Relaxed structures from a DFT study of Mo(C6H6)2 adsorbed on Mo/N-terminated β-Mo2N(001)

They can include metastable forms and reference structures, such as a clean host or a free molecule. Learned potentials proposed many of the starting structures, and made any amorphous part.

A slab (C12H12Mo109N54), relaxed in rev-vdW-DF2 with the first 108 atoms held:
187
Lattice="12.7318 0 0 0 12.7318 0 0 0 30" pbc="T T F"
Mo 2.132 0 6
Mo 6.376 0 6
Mo 10.62 0 6
Mo 2.132 4.244 6
Mo 6.376 4.244 6
Mo 10.62 4.244 6
Mo 2.132 8.488 6
Mo 6.376 8.488 6
Mo 10.62 8.488 6
N 0.01 0 6.094
N 4.254 0 6.094
N 8.498 0 6.094
N 0.01 4.244 6.094
N 4.254 4.244 6.094
N 8.498 4.244 6.094
N 0.01 8.488 6.094
N 4.254 8.488 6.094
N 8.498 8.488 6.094
Mo 0.01 2.122 6.189
Mo 4.254 2.122 6.189
Mo 8.498 2.122 6.189
Mo 0.01 6.366 6.189
Mo 4.254 6.366 6.189
Mo 8.498 6.366 6.189
Mo 0.01 10.61 6.189
Mo 4.254 10.61 6.189
Mo 8.498 10.61 6.189
Mo 2.132 2.122 7.997
Mo 6.376 2.122 7.997
Mo 10.62 2.122 7.997
Mo 2.132 6.366 7.997
Mo 6.376 6.366 7.997
Mo 10.62 6.366 7.997
Mo 2.132 10.61 7.997
Mo 6.376 10.61 7.997
Mo 10.62 10.61 7.997
N 2.132 0 8.091
N 6.376 0 8.091
N 10.62 0 8.091
N 2.132 4.244 8.091
N 6.376 4.244 8.091
N 10.62 4.244 8.091
N 2.132 8.488 8.091
N 6.376 8.488 8.091
N 10.62 8.488 8.091
Mo 0.01 0 8.185
Mo 4.254 0 8.185
Mo 8.498 0 8.185
Mo 0.01 4.244 8.185
Mo 4.254 4.244 8.185
Mo 8.498 4.244 8.185
Mo 0.01 8.488 8.185
Mo 4.254 8.488 8.185
Mo 8.498 8.488 8.185
Mo 0.01 2.122 9.993
Mo 4.254 2.122 9.993
Mo 8.498 2.122 9.993
Mo 0.01 6.366 9.993
Mo 4.254 6.366 9.993
Mo 8.498 6.366 9.993
Mo 0.01 10.61 9.993
Mo 4.254 10.61 9.993
Mo 8.498 10.61 9.993
N 2.132 2.122 10.088
N 6.376 2.122 10.088
N 10.62 2.122 10.088
N 2.132 6.366 10.088
N 6.376 6.366 10.088
N 10.62 6.366 10.088
N 2.132 10.61 10.088
N 6.376 10.61 10.088
N 10.62 10.61 10.088
Mo 2.132 0 10.182
Mo 6.376 0 10.182
Mo 10.62 0 10.182
Mo 2.132 4.244 10.182
Mo 6.376 4.244 10.182
Mo 10.62 4.244 10.182
Mo 2.132 8.488 10.182
Mo 6.376 8.488 10.182
Mo 10.62 8.488 10.182
Mo 0.01 0 11.99
Mo 4.254 0 11.99
Mo 8.498 0 11.99
Mo 0.01 4.244 11.99
Mo 4.254 4.244 11.99
Mo 8.498 4.244 11.99
Mo 0.01 8.488 11.99
Mo 4.254 8.488 11.99
Mo 8.498 8.488 11.99
N 0.01 2.122 12.084
N 4.254 2.122 12.084
N 8.498 2.122 12.084
N 0.01 6.366 12.084
N 4.254 6.366 12.084
N 8.498 6.366 12.084
N 0.01 10.61 12.084
N 4.254 10.61 12.084
N 8.498 10.61 12.084
Mo 2.132 2.122 12.178
Mo 6.376 2.122 12.178
Mo 10.62 2.122 12.178
Mo 2.132 6.366 12.178
Mo 6.376 6.366 12.178
Mo 10.62 6.366 12.178
Mo 2.132 10.61 12.178
Mo 6.376 10.61 12.178
Mo 10.62 10.61 12.178
N 0.008 4.238 14.03
N 0.012 8.496 14.031
N 0.01 -0.001 14.054
Mo 6.376 0.003 14.143
N 8.498 0.003 14.056
Mo 10.62 0.018 14.149
Mo 2.123 4.244 14.124
N 4.251 4.25 14.054
N 8.501 4.247 14.064
N 4.249 8.483 14.06
N 8.5 8.485 14.057
Mo 10.637 8.498 14.116
Mo 2.133 12.726 14.146
N 4.254 12.73 14.056
Mo 10.639 4.24 14.161
Mo 6.377 4.262 14.155
Mo 0.007 6.373 14.229
Mo 2.108 8.487 14.152
Mo 6.375 8.471 14.158
Mo 0.015 2.126 14.262
Mo 4.242 2.118 14.259
Mo 8.522 2.127 14.263
Mo 4.281 6.362 14.259
Mo 8.458 6.37 14.254
Mo 0.013 10.603 14.267
Mo 4.222 10.604 14.262
Mo 8.514 10.612 14.257
Mo 0.013 0.001 16.045
Mo 2.143 2.104 15.975
Mo 6.38 2.115 15.961
Mo 10.62 2.132 15.99
Mo 6.372 6.366 15.973
Mo 10.678 6.387 15.995
Mo 2.14 10.608 15.981
Mo 6.371 10.62 15.959
Mo 10.601 10.634 15.964
Mo 4.321 4.21 16.051
Mo 8.484 4.239 16.061
Mo 0.026 4.326 16.075
Mo 2.057 6.344 16.071
Mo 12.72 8.362 16.128
Mo 4.282 8.502 16.056
Mo 8.437 8.508 16.055
Mo 4.243 12.728 16.054
Mo 8.514 12.73 16.054
N 2.198 4.173 16.231
N 10.557 8.556 16.223
N 6.379 0.002 16.298
N 10.631 0.021 16.319
N 6.402 4.246 16.346
N 10.611 4.239 16.295
N 2.155 8.511 16.262
N 2.126 12.717 16.317
N 6.357 8.49 16.351
C 12.187 6.874 17.846
C 0.493 5.809 17.851
H 11.098 6.54 18.009
H 0.151 4.73 18.087
C 1.831 6.146 18.407
C 12.519 8.193 18.463
H 2.503 5.314 18.632
H 11.688 8.855 18.715
C 2.054 7.4 19.098
C 1.058 8.396 19.131
H 3.034 7.578 19.548
H 1.253 9.363 19.601
Mo 0.199 6.522 20.044
H 11.364 3.908 20.338
H 9.981 5.96 20.681
C 11.774 4.747 20.907
C 10.993 5.914 21.09
H 1.006 3.811 21.19
C 0.401 4.704 21.352
C 11.545 7.058 21.741
H 10.947 7.958 21.882
C 0.933 5.816 22.068
C 0.143 6.982 22.258
H 1.965 5.792 22.422
H 0.583 7.859 22.736

A slab (C12H12Mo109N54), relaxed in rev-vdW-DF2 with the first 108 atoms held:
187
Lattice="12.7318 0 0 0 12.7318 0 0 0 30" pbc="T T F"
Mo 2.132 0 6
Mo 6.376 0 6
Mo 10.62 0 6
Mo 2.132 4.244 6
Mo 6.376 4.244 6
Mo 10.62 4.244 6
Mo 2.132 8.488 6
Mo 6.376 8.488 6
Mo 10.62 8.488 6
N 0.01 0 6.094
N 4.254 0 6.094
N 8.498 0 6.094
N 0.01 4.244 6.094
N 4.254 4.244 6.094
N 8.498 4.244 6.094
N 0.01 8.488 6.094
N 4.254 8.488 6.094
N 8.498 8.488 6.094
Mo 0.01 2.122 6.189
Mo 4.254 2.122 6.189
Mo 8.498 2.122 6.189
Mo 0.01 6.366 6.189
Mo 4.254 6.366 6.189
Mo 8.498 6.366 6.189
Mo 0.01 10.61 6.189
Mo 4.254 10.61 6.189
Mo 8.498 10.61 6.189
Mo 2.132 2.122 7.997
Mo 6.376 2.122 7.997
Mo 10.62 2.122 7.997
Mo 2.132 6.366 7.997
Mo 6.376 6.366 7.997
Mo 10.62 6.366 7.997
Mo 2.132 10.61 7.997
Mo 6.376 10.61 7.997
Mo 10.62 10.61 7.997
N 2.132 0 8.091
N 6.376 0 8.091
N 10.62 0 8.091
N 2.132 4.244 8.091
N 6.376 4.244 8.091
N 10.62 4.244 8.091
N 2.132 8.488 8.091
N 6.376 8.488 8.091
N 10.62 8.488 8.091
Mo 0.01 0 8.185
Mo 4.254 0 8.185
Mo 8.498 0 8.185
Mo 0.01 4.244 8.185
Mo 4.254 4.244 8.185
Mo 8.498 4.244 8.185
Mo 0.01 8.488 8.185
Mo 4.254 8.488 8.185
Mo 8.498 8.488 8.185
Mo 0.01 2.122 9.993
Mo 4.254 2.122 9.993
Mo 8.498 2.122 9.993
Mo 0.01 6.366 9.993
Mo 4.254 6.366 9.993
Mo 8.498 6.366 9.993
Mo 0.01 10.61 9.993
Mo 4.254 10.61 9.993
Mo 8.498 10.61 9.993
N 2.132 2.122 10.088
N 6.376 2.122 10.088
N 10.62 2.122 10.088
N 2.132 6.366 10.088
N 6.376 6.366 10.088
N 10.62 6.366 10.088
N 2.132 10.61 10.088
N 6.376 10.61 10.088
N 10.62 10.61 10.088
Mo 2.132 0 10.182
Mo 6.376 0 10.182
Mo 10.62 0 10.182
Mo 2.132 4.244 10.182
Mo 6.376 4.244 10.182
Mo 10.62 4.244 10.182
Mo 2.132 8.488 10.182
Mo 6.376 8.488 10.182
Mo 10.62 8.488 10.182
Mo 0.01 0 11.99
Mo 4.254 0 11.99
Mo 8.498 0 11.99
Mo 0.01 4.244 11.99
Mo 4.254 4.244 11.99
Mo 8.498 4.244 11.99
Mo 0.01 8.488 11.99
Mo 4.254 8.488 11.99
Mo 8.498 8.488 11.99
N 0.01 2.122 12.084
N 4.254 2.122 12.084
N 8.498 2.122 12.084
N 0.01 6.366 12.084
N 4.254 6.366 12.084
N 8.498 6.366 12.084
N 0.01 10.61 12.084
N 4.254 10.61 12.084
N 8.498 10.61 12.084
Mo 2.132 2.122 12.178
Mo 6.376 2.122 12.178
Mo 10.62 2.122 12.178
Mo 2.132 6.366 12.178
Mo 6.376 6.366 12.178
Mo 10.62 6.366 12.178
Mo 2.132 10.61 12.178
Mo 6.376 10.61 12.178
Mo 10.62 10.61 12.178
Mo 2.132 4.244 13.913
N 0.009 4.244 14.043
N 4.255 4.244 14.043
N 0.014 0.001 14.061
N 4.25 0.001 14.061
Mo 6.374 0.001 14.149
N 8.498 0.001 14.059
Mo 10.622 0.001 14.149
N 8.498 4.244 14.087
N 0.014 8.487 14.061
N 4.25 8.487 14.061
Mo 6.374 8.487 14.149
N 8.498 8.487 14.059
Mo 10.622 8.487 14.149
Mo 6.343 4.244 14.193
Mo 10.653 4.244 14.193
Mo 2.132 8.497 14.165
Mo 2.132 12.722 14.165
Mo 0.004 2.124 14.267
Mo 4.259 2.124 14.267
Mo 8.498 2.125 14.264
Mo 0.005 6.364 14.267
Mo 4.26 6.364 14.267
Mo 8.498 6.363 14.264
Mo 0.023 10.61 14.268
Mo 4.241 10.61 14.268
Mo 8.498 10.61 14.254
N 2.132 4.244 15.921
Mo 6.396 2.107 15.972
Mo 10.6 2.107 15.972
Mo 2.131 2.164 15.986
Mo 2.133 6.324 15.986
Mo 6.396 6.381 15.972
Mo 10.6 6.381 15.972
Mo 2.132 10.61 16
Mo 6.375 10.61 15.971
Mo 10.621 10.61 15.971
Mo 4.315 4.244 16.09
Mo 8.498 4.244 16.079
Mo 12.681 4.244 16.09
Mo 0.006 8.505 16.055
Mo 4.258 8.505 16.055
Mo 8.498 8.5 16.058
Mo 0.006 12.714 16.055
Mo 4.258 12.714 16.055
Mo 8.498 12.72 16.058
N 2.132 8.499 16.326
N 6.376 8.492 16.319
N 10.62 8.492 16.319
N 2.132 12.72 16.326
N 6.376 12.728 16.319
N 10.619 12.728 16.319
N 6.413 4.244 16.378
N 10.583 4.244 16.378
C 2.135 2.767 18.256
C 0.859 3.514 18.314
C 3.407 3.52 18.321
C 0.856 4.966 18.32
C 3.405 4.972 18.314
C 2.129 5.719 18.257
H 2.136 1.738 18.633
H 4.317 2.977 18.589
H 12.685 2.968 18.588
H 4.31 5.518 18.59
H 12.679 5.508 18.59
H 2.127 6.748 18.635
Mo 2.131 4.242 20.115
H 2.679 1.783 21.834
H 0.275 2.539 21.816
H 4.529 3.484 21.842
H 12.463 4.996 21.84
H 3.985 5.94 21.821
H 1.582 6.697 21.839
C 2.441 2.847 21.864
C 1.079 3.276 21.851
C 3.488 3.811 21.879
C 0.772 4.668 21.878
C 3.181 5.203 21.855
C 1.819 5.632 21.866

A slab (C12H12Mo109N54), relaxed in rev-vdW-DF2 with the first 108 atoms held:
187
Lattice="12.7318 0 0 0 12.7318 0 0 0 30" pbc="T T F"
Mo 2.132 0 6
Mo 6.376 0 6
Mo 10.62 0 6
Mo 2.132 4.244 6
Mo 6.376 4.244 6
Mo 10.62 4.244 6
Mo 2.132 8.488 6
Mo 6.376 8.488 6
Mo 10.62 8.488 6
N 0.01 0 6.094
N 4.254 0 6.094
N 8.498 0 6.094
N 0.01 4.244 6.094
N 4.254 4.244 6.094
N 8.498 4.244 6.094
N 0.01 8.488 6.094
N 4.254 8.488 6.094
N 8.498 8.488 6.094
Mo 0.01 2.122 6.189
Mo 4.254 2.122 6.189
Mo 8.498 2.122 6.189
Mo 0.01 6.366 6.189
Mo 4.254 6.366 6.189
Mo 8.498 6.366 6.189
Mo 0.01 10.61 6.189
Mo 4.254 10.61 6.189
Mo 8.498 10.61 6.189
Mo 2.132 2.122 7.997
Mo 6.376 2.122 7.997
Mo 10.62 2.122 7.997
Mo 2.132 6.366 7.997
Mo 6.376 6.366 7.997
Mo 10.62 6.366 7.997
Mo 2.132 10.61 7.997
Mo 6.376 10.61 7.997
Mo 10.62 10.61 7.997
N 2.132 0 8.091
N 6.376 0 8.091
N 10.62 0 8.091
N 2.132 4.244 8.091
N 6.376 4.244 8.091
N 10.62 4.244 8.091
N 2.132 8.488 8.091
N 6.376 8.488 8.091
N 10.62 8.488 8.091
Mo 0.01 0 8.185
Mo 4.254 0 8.185
Mo 8.498 0 8.185
Mo 0.01 4.244 8.185
Mo 4.254 4.244 8.185
Mo 8.498 4.244 8.185
Mo 0.01 8.488 8.185
Mo 4.254 8.488 8.185
Mo 8.498 8.488 8.185
Mo 0.01 2.122 9.993
Mo 4.254 2.122 9.993
Mo 8.498 2.122 9.993
Mo 0.01 6.366 9.993
Mo 4.254 6.366 9.993
Mo 8.498 6.366 9.993
Mo 0.01 10.61 9.993
Mo 4.254 10.61 9.993
Mo 8.498 10.61 9.993
N 2.132 2.122 10.088
N 6.376 2.122 10.088
N 10.62 2.122 10.088
N 2.132 6.366 10.088
N 6.376 6.366 10.088
N 10.62 6.366 10.088
N 2.132 10.61 10.088
N 6.376 10.61 10.088
N 10.62 10.61 10.088
Mo 2.132 0 10.182
Mo 6.376 0 10.182
Mo 10.62 0 10.182
Mo 2.132 4.244 10.182
Mo 6.376 4.244 10.182
Mo 10.62 4.244 10.182
Mo 2.132 8.488 10.182
Mo 6.376 8.488 10.182
Mo 10.62 8.488 10.182
Mo 0.01 0 11.99
Mo 4.254 0 11.99
Mo 8.498 0 11.99
Mo 0.01 4.244 11.99
Mo 4.254 4.244 11.99
Mo 8.498 4.244 11.99
Mo 0.01 8.488 11.99
Mo 4.254 8.488 11.99
Mo 8.498 8.488 11.99
N 0.01 2.122 12.084
N 4.254 2.122 12.084
N 8.498 2.122 12.084
N 0.01 6.366 12.084
N 4.254 6.366 12.084
N 8.498 6.366 12.084
N 0.01 10.61 12.084
N 4.254 10.61 12.084
N 8.498 10.61 12.084
Mo 2.132 2.122 12.178
Mo 6.376 2.122 12.178
Mo 10.62 2.122 12.178
Mo 2.132 6.366 12.178
Mo 6.376 6.366 12.178
Mo 10.62 6.366 12.178
Mo 2.132 10.61 12.178
Mo 6.376 10.61 12.178
Mo 10.62 10.61 12.178
Mo 10.62 0 13.912
N 0.011 0 14.043
N 8.497 0 14.043
N 4.254 0 14.087
N 0.006 4.243 14.061
Mo 2.13 4.243 14.149
N 4.254 4.243 14.059
Mo 6.378 4.243 14.149
N 8.501 4.243 14.061
N 0.006 8.489 14.061
Mo 2.13 8.489 14.149
N 4.254 8.489 14.059
Mo 6.378 8.489 14.149
N 8.502 8.489 14.061
Mo 2.099 0 14.193
Mo 6.409 0 14.193
Mo 10.62 4.254 14.165
Mo 10.62 8.479 14.165
Mo 0.015 2.12 14.267
Mo 4.254 2.119 14.264
Mo 8.492 2.12 14.267
Mo 4.254 6.366 14.254
Mo 8.511 6.366 14.268
Mo 12.729 6.366 14.268
Mo 0.015 10.612 14.267
Mo 4.254 10.613 14.264
Mo 8.493 10.612 14.267
N 10.62 0 15.92
Mo 2.152 2.137 15.972
Mo 6.356 2.137 15.972
Mo 10.62 2.081 15.985
Mo 2.131 6.366 15.971
Mo 6.377 6.366 15.971
Mo 10.62 6.366 16.001
Mo 2.152 10.595 15.972
Mo 6.356 10.595 15.972
Mo 10.62 10.652 15.986
Mo 0.071 0 16.091
Mo 4.254 0 16.079
Mo 8.436 0.001 16.091
Mo 0.014 4.262 16.055
Mo 4.254 4.256 16.058
Mo 8.493 4.262 16.055
Mo 0.014 8.471 16.055
Mo 4.254 8.476 16.058
Mo 8.493 8.471 16.055
N 2.132 4.248 16.319
N 6.376 4.248 16.319
N 10.62 4.256 16.326
N 2.132 8.484 16.319
N 6.376 8.484 16.319
N 10.62 8.477 16.326
N 2.169 0 16.378
N 6.338 0 16.378
C 9.346 0.733 18.311
C 11.895 0.728 18.315
C 10.622 1.479 18.254
C 10.616 11.26 18.256
C 9.343 12.012 18.317
C 11.893 12.007 18.314
H 0.071 1.27 18.589
H 8.441 1.279 18.587
H 10.624 2.508 18.633
H 10.615 10.232 18.637
H 0.066 11.462 18.59
H 8.435 11.47 18.591
Mo 10.619 0.009 20.112
H 0.384 0.301 21.847
C 9.771 1.169 21.839
C 11.19 1.327 21.845
H 9.123 2.046 21.798
H 11.629 2.326 21.806
H 9.606 10.448 21.841
H 12.112 10.728 21.834
H 8.119 12.474 21.846
C 12.032 0.18 21.885
C 10.044 11.447 21.865
C 11.464 11.606 21.859
C 9.203 12.595 21.885

A slab (C12H12Mo109N54), relaxed in rev-vdW-DF2 with the first 108 atoms held:
187
Lattice="12.7318 0 0 0 12.7318 0 0 0 30" pbc="T T F"
Mo 2.132 0 6
Mo 6.376 0 6
Mo 10.62 0 6
Mo 2.132 4.244 6
Mo 6.376 4.244 6
Mo 10.62 4.244 6
Mo 2.132 8.488 6
Mo 6.376 8.488 6
Mo 10.62 8.488 6
N 0.01 0 6.094
N 4.254 0 6.094
N 8.498 0 6.094
N 0.01 4.244 6.094
N 4.254 4.244 6.094
N 8.498 4.244 6.094
N 0.01 8.488 6.094
N 4.254 8.488 6.094
N 8.498 8.488 6.094
Mo 0.01 2.122 6.189
Mo 4.254 2.122 6.189
Mo 8.498 2.122 6.189
Mo 0.01 6.366 6.189
Mo 4.254 6.366 6.189
Mo 8.498 6.366 6.189
Mo 0.01 10.61 6.189
Mo 4.254 10.61 6.189
Mo 8.498 10.61 6.189
Mo 2.132 2.122 7.997
Mo 6.376 2.122 7.997
Mo 10.62 2.122 7.997
Mo 2.132 6.366 7.997
Mo 6.376 6.366 7.997
Mo 10.62 6.366 7.997
Mo 2.132 10.61 7.997
Mo 6.376 10.61 7.997
Mo 10.62 10.61 7.997
N 2.132 0 8.091
N 6.376 0 8.091
N 10.62 0 8.091
N 2.132 4.244 8.091
N 6.376 4.244 8.091
N 10.62 4.244 8.091
N 2.132 8.488 8.091
N 6.376 8.488 8.091
N 10.62 8.488 8.091
Mo 0.01 0 8.185
Mo 4.254 0 8.185
Mo 8.498 0 8.185
Mo 0.01 4.244 8.185
Mo 4.254 4.244 8.185
Mo 8.498 4.244 8.185
Mo 0.01 8.488 8.185
Mo 4.254 8.488 8.185
Mo 8.498 8.488 8.185
Mo 0.01 2.122 9.993
Mo 4.254 2.122 9.993
Mo 8.498 2.122 9.993
Mo 0.01 6.366 9.993
Mo 4.254 6.366 9.993
Mo 8.498 6.366 9.993
Mo 0.01 10.61 9.993
Mo 4.254 10.61 9.993
Mo 8.498 10.61 9.993
N 2.132 2.122 10.088
N 6.376 2.122 10.088
N 10.62 2.122 10.088
N 2.132 6.366 10.088
N 6.376 6.366 10.088
N 10.62 6.366 10.088
N 2.132 10.61 10.088
N 6.376 10.61 10.088
N 10.62 10.61 10.088
Mo 2.132 0 10.182
Mo 6.376 0 10.182
Mo 10.62 0 10.182
Mo 2.132 4.244 10.182
Mo 6.376 4.244 10.182
Mo 10.62 4.244 10.182
Mo 2.132 8.488 10.182
Mo 6.376 8.488 10.182
Mo 10.62 8.488 10.182
Mo 0.01 0 11.99
Mo 4.254 0 11.99
Mo 8.498 0 11.99
Mo 0.01 4.244 11.99
Mo 4.254 4.244 11.99
Mo 8.498 4.244 11.99
Mo 0.01 8.488 11.99
Mo 4.254 8.488 11.99
Mo 8.498 8.488 11.99
N 0.01 2.122 12.084
N 4.254 2.122 12.084
N 8.498 2.122 12.084
N 0.01 6.366 12.084
N 4.254 6.366 12.084
N 8.498 6.366 12.084
N 0.01 10.61 12.084
N 4.254 10.61 12.084
N 8.498 10.61 12.084
Mo 2.132 2.122 12.178
Mo 6.376 2.122 12.178
Mo 10.62 2.122 12.178
Mo 2.132 6.366 12.178
Mo 6.376 6.366 12.178
Mo 10.62 6.366 12.178
Mo 2.132 10.61 12.178
Mo 6.376 10.61 12.178
Mo 10.62 10.61 12.178
N 8.496 4.25 14.03
N 8.5 12.724 14.03
N 0.005 0.005 14.06
N 4.256 0.003 14.057
N 0.007 4.238 14.054
N 4.257 4.241 14.064
Mo 10.611 4.244 14.125
N 0.01 8.49 14.056
Mo 2.132 8.485 14.143
N 4.254 8.485 14.056
Mo 6.377 8.469 14.149
N 8.498 8.489 14.054
Mo 10.621 8.494 14.146
Mo 6.392 12.722 14.115
Mo 2.131 0.017 14.158
Mo 10.595 0.001 14.152
Mo 8.493 2.115 14.229
Mo 2.134 4.226 14.155
Mo 6.395 4.248 14.161
Mo 0.038 2.126 14.259
Mo 4.214 2.118 14.254
Mo 4.278 6.361 14.263
Mo 8.503 6.362 14.262
Mo 12.729 6.37 14.259
Mo 4.27 10.607 14.257
Mo 8.501 10.618 14.268
Mo 12.71 10.615 14.262
Mo 2.128 2.122 15.973
Mo 6.433 2.101 15.994
Mo 2.136 6.373 15.961
Mo 6.377 6.355 15.99
Mo 10.631 6.384 15.976
Mo 8.501 8.486 16.045
Mo 2.128 10.6 15.959
Mo 6.357 10.586 15.964
Mo 10.629 10.611 15.982
Mo 8.475 0.126 16.126
Mo 10.545 2.143 16.074
Mo 8.515 4.161 16.075
Mo 0.078 4.277 16.051
Mo 4.24 4.25 16.061
Mo -0.001 8.492 16.054
Mo 4.27 8.49 16.054
Mo 0.038 12.718 16.056
Mo 4.193 12.711 16.055
N 10.686 4.315 16.233
N 6.313 12.665 16.222
N 2.159 4.242 16.346
N 6.367 4.249 16.295
N 2.135 8.486 16.298
N 6.387 8.467 16.318
N 10.614 8.503 16.317
N 10.641 12.707 16.263
N 2.113 12.73 16.35
C 8.986 2.675 17.845
C 7.939 1.618 17.855
H 6.851 1.955 18.009
H 8.65 3.755 18.086
C 10.323 2.329 18.404
C 8.264 0.296 18.465
H 10.997 3.157 18.634
H 7.429 12.369 18.71
C 9.531 0.083 19.132
C 10.532 1.075 19.103
H 11.509 0.891 19.556
H 9.72 11.846 19.6
Mo 8.684 1.962 20.045
H 5.991 3.374 20.41
H 7.963 4.899 20.566
C 6.886 3.047 20.945
C 8.005 3.911 21.032
H 6.098 1.046 21.389
C 6.957 1.715 21.465
C 9.219 3.468 21.636
H 10.083 4.13 21.694
C 8.138 1.299 22.143
C 9.264 2.164 22.218
H 8.203 0.285 22.543
H 10.191 1.807 22.669
